Relaxed surfaces of ThCoGe2 (Immm)

Miller indices refer to the conventional cell with roughly a = 4.2 Å, b = 8.7 Å, c = 15.8 Å. A slab's termination, or an adsorbate's site, needn't be the most stable one. Unless it was free, the lattice is the bulk crystal's, which may come from another functional.

A (105) slab (12 Co, 24 Ge and 12 Th atoms), relaxed in RPBE:
48
Lattice="8.7724 0 0 -4.3862 13.4897 0 0 0 22.0144" pbc="T T F"
Ge -1.387 11.88 8.054
Ge 1.387 11.88 8.054
Th 4.386 1.167 8.236
Ge 4.386 8.823 8.272
Ge 4.386 4.333 8.391
Th 4.386 11.894 8.405
Ge 1.302 1.27 8.48
Ge 7.471 1.27 8.48
Co 2.223 3.408 8.521
Co 6.549 3.408 8.521
Ge 0 8.827 8.473
Ge 0 4.178 8.594
Th 2.271 6.533 8.819
Th 6.501 6.533 8.819
Co -2.182 9.715 9.058
Co 2.182 9.715 9.058
Co -2.182 13.336 10.239
Co 2.182 13.336 10.239
Th 0 11.211 10.713
Ge 4.386 5.558 10.876
Ge 0 5.72 10.947
Th 2.244 3.143 11.007
Th 6.528 3.143 11.007
Ge -3.002 11.232 10.963
Ge 3.002 11.232 10.963
Ge 0 0.567 11.067
Ge 4.386 0.728 11.139
Ge -1.384 8.544 11.052
Ge 1.384 8.544 11.052
Th 4.386 8.565 11.302
Co 2.204 6.44 11.775
Co 6.568 6.44 11.775
Co -2.204 10.061 12.956
Co 2.204 10.061 12.956
Th -2.115 13.243 13.196
Th 2.115 13.243 13.196
Ge 0 2.108 13.42
Co 2.223 2.878 13.494
Co 6.549 2.878 13.494
Ge -1.302 5.016 13.535
Ge 1.302 5.016 13.535
Ge 4.386 10.948 13.542
Ge 4.386 1.953 13.623
Th 0 7.882 13.609
Ge 0 10.953 13.742
Th 4.386 5.119 13.778
Ge 3 7.896 13.96
Ge 5.773 7.896 13.96

A (105) slab with H added as an adsorbate (12 Co, 24 Ge, 1 H and 12 Th atoms), relaxed in RPBE with the first 25 atoms held:
49
Lattice="8.7724 0 0 -4.3862 13.4897 0 0 0 22.0144" pbc="T T F"
Ge -1.387 11.88 6.804
Ge 1.387 11.88 6.804
Th 4.386 1.167 6.986
Ge 4.386 8.823 7.022
Ge 4.386 4.333 7.141
Ge 1.302 1.27 7.23
Ge 7.471 1.27 7.23
Ge 0 8.827 7.223
Th 4.386 11.894 7.155
Co 2.223 3.408 7.271
Co 6.549 3.408 7.271
Ge 0 4.178 7.344
Th 2.271 6.533 7.569
Th 6.501 6.533 7.569
Co -2.182 9.715 7.808
Co 2.182 9.715 7.808
Co -2.182 13.336 8.989
Co 2.182 13.336 8.989
Th 0 11.211 9.463
Ge 4.386 5.558 9.626
Ge 0 5.72 9.697
Th 2.244 3.143 9.757
Th 6.528 3.143 9.757
Ge -1.384 8.544 9.802
Ge 1.384 8.544 9.802
Ge -3.003 11.233 9.715
Ge 3.004 11.235 9.71
Ge 0.007 0.586 9.816
Ge 4.373 0.73 9.886
Th 4.384 8.564 10.048
Co 2.205 6.422 10.549
Co 6.564 6.446 10.497
Co -2.202 10.047 11.707
Co 2.199 10.069 11.7
Th 2.139 13.243 11.946
Th -2.13 13.228 11.956
Ge 0.029 2.122 12.209
Co 6.536 2.861 12.235
Ge 1.177 4.997 12.221
Ge 4.37 1.922 12.341
Ge -1.395 5.039 12.299
Ge 4.386 10.95 12.285
Th -0.012 7.898 12.364
Co 2.241 2.951 12.522
Ge 0 10.965 12.493
Th 4.297 5.099 12.55
Ge 2.991 7.931 12.717
Ge 5.755 7.882 12.695
H 2.909 3.639 13.765

A (105) slab with H added as an adsorbate (12 Co, 24 Ge, 1 H and 12 Th atoms), relaxed in RPBE with the first 25 atoms held:
49
Lattice="8.7724 0 0 -4.3862 13.4897 0 0 0 22.0144" pbc="T T F"
Ge -1.387 11.88 6.804
Ge 1.387 11.88 6.804
Th 4.386 1.167 6.986
Ge 4.386 8.823 7.022
Ge 4.386 4.333 7.141
Ge 1.302 1.27 7.23
Ge 7.471 1.27 7.23
Ge 0 8.827 7.223
Th 4.386 11.894 7.155
Co 2.223 3.408 7.271
Co 6.549 3.408 7.271
Ge 0 4.178 7.344
Th 2.271 6.533 7.569
Th 6.501 6.533 7.569
Co -2.182 9.715 7.808
Co 2.182 9.715 7.808
Co -2.182 13.336 8.989
Co 2.182 13.336 8.989
Th 0 11.211 9.463
Ge 4.386 5.558 9.626
Ge 0 5.72 9.697
Th 2.244 3.143 9.757
Th 6.528 3.143 9.757
Ge -1.384 8.544 9.802
Ge 1.384 8.544 9.802
Ge 0 0.582 9.747
Ge -3.003 11.229 9.711
Ge 3.003 11.229 9.711
Ge 4.386 0.716 9.904
Th 4.386 8.556 10.039
Co 2.212 6.449 10.521
Co 6.56 6.449 10.521
Co -2.197 10.063 11.705
Co 2.197 10.063 11.705
Th -2.215 13.264 11.967
Th 2.215 13.264 11.967
Co 2.214 2.874 12.247
Co 6.558 2.874 12.247
Ge 4.386 1.994 12.32
Ge 0 2.167 12.298
Ge -1.308 5.035 12.279
Ge 1.308 5.035 12.279
Ge 4.386 10.871 12.302
Th 0 7.897 12.369
Th 4.386 5.154 12.533
Ge 0 10.972 12.486
Ge 2.999 7.917 12.714
Ge 5.774 7.917 12.714
H 0 0.326 12.783

A (105) slab with H added as an adsorbate (12 Co, 24 Ge, 1 H and 12 Th atoms), relaxed in RPBE with the first 25 atoms held:
49
Lattice="8.7724 0 0 -4.3862 13.4897 0 0 0 22.0144" pbc="T T F"
Ge -1.387 11.88 6.804
Ge 1.387 11.88 6.804
Th 4.386 1.167 6.986
Ge 4.386 8.823 7.022
Ge 4.386 4.333 7.141
Ge 1.302 1.27 7.23
Ge 7.471 1.27 7.23
Ge 0 8.827 7.223
Th 4.386 11.894 7.155
Co 2.223 3.408 7.271
Co 6.549 3.408 7.271
Ge 0 4.178 7.344
Th 2.271 6.533 7.569
Th 6.501 6.533 7.569
Co -2.182 9.715 7.808
Co 2.182 9.715 7.808
Co -2.182 13.336 8.989
Co 2.182 13.336 8.989
Th 0 11.211 9.463
Ge 4.386 5.558 9.626
Ge 0 5.72 9.697
Th 2.244 3.143 9.757
Th 6.528 3.143 9.757
Ge -1.384 8.544 9.802
Ge 1.384 8.544 9.802
Ge -3.003 11.243 9.713
Ge 3.003 11.243 9.713
Ge 0 0.575 9.812
Ge 4.386 0.711 9.893
Th 4.386 8.573 10.05
Co 2.199 6.439 10.549
Co 6.574 6.439 10.549
Co -2.201 10.108 11.714
Co 2.201 10.108 11.714
Th -2.079 13.249 11.965
Th 2.079 13.249 11.965
Ge 0 2.078 12.165
Ge 4.386 2.044 12.326
Co 2.21 2.842 12.251
Co 6.562 2.842 12.251
Ge -1.307 4.977 12.303
Ge 1.307 4.977 12.303
Th 0 7.792 12.349
Ge 4.386 10.978 12.291
Th 4.386 5.193 12.534
Ge 0 10.857 12.48
Ge 2.995 7.956 12.707
Ge 5.777 7.956 12.707
H 0 12.633 13.061
